Relaxed point defects in ZnInSeAs (Pca21)

Each is one defect in a periodic cell, named by the atoms that it adds and removes. Nearby atoms may have rearranged, and its site needn't be the most stable one. Unless it was free, the lattice is the bulk crystal's, which may come from another functional.

One Se vacancy (As16In16Se15Zn16), relaxed in r2SCAN:
63
Lattice="-7.1887 -8.3326 6.8328 14.3773 0 0 14.3773 16.6652 0" pbc="T T T"
Zn 7.805 1.018 0.012
Zn 11.437 7.305 0.035
Zn 18.61 7.357 0.003
In 11.414 11.502 0.007
Zn 18.633 15.624 0.011
In 11.34 3.113 0.068
In 15.02 5.212 0.106
Zn 15.013 9.348 0.052
Zn 22.106 9.402 0.106
In 15.018 13.554 0.057
Zn 25.735 15.688 0.06
Se 4.262 -0.943 2.533
Se 11.442 -0.879 2.536
Se 7.799 0.947 2.521
Se 11.461 7.396 2.528
Se 18.595 7.396 2.515
As 7.711 -2.973 2.572
As 0.467 -2.73 2.642
As 4.106 3.043 2.59
As 7.743 5.367 2.602
Se 15.001 9.258 2.55
Se 22.223 9.284 2.589
As 18.446 11.332 2.578
As 11.316 11.359 2.609
As 11.382 2.972 2.656
As 14.767 5.042 2.693
In 13.948 2.369 3.291
In 2.934 -3.125 3.418
In 10.183 -3.089 3.413
Zn 13.828 -0.506 3.388
Zn 10.118 1.06 3.395
In 6.599 3.174 3.427
In 10.232 5.181 3.418
In 17.264 5.223 3.414
Zn 13.791 7.187 3.413
Zn 6.538 7.305 3.406
Zn 17.328 9.347 3.415
Zn 10.216 9.351 3.407
In 20.919 11.512 3.401
In 13.795 11.588 3.402
Zn 6.597 -1.02 3.46
Zn 3.412 1.033 3.648
Se -0.637 -0.876 5.944
Se 10.117 0.937 5.924
As 13.875 2.981 5.934
Se 6.497 7.367 5.919
Se 13.742 7.404 5.928
Se 10.184 9.262 5.93
Se 17.304 9.271 5.927
As -0.483 -5.315 6.007
As 6.625 -5.267 6.016
As 3.097 -2.987 6.023
As 10.273 -2.958 6.025
Se 6.564 -0.938 5.966
Se 2.949 0.936 6.017
As 6.705 3.006 6.042
As 10.285 5.341 6.028
As 17.467 5.369 6.017
Zn 7.796 -7.301 6.272
In -2.96 -5.166 6.805
In 0.616 -3.081 6.825
In 11.426 3.111 6.797
In 14.98 5.177 6.792
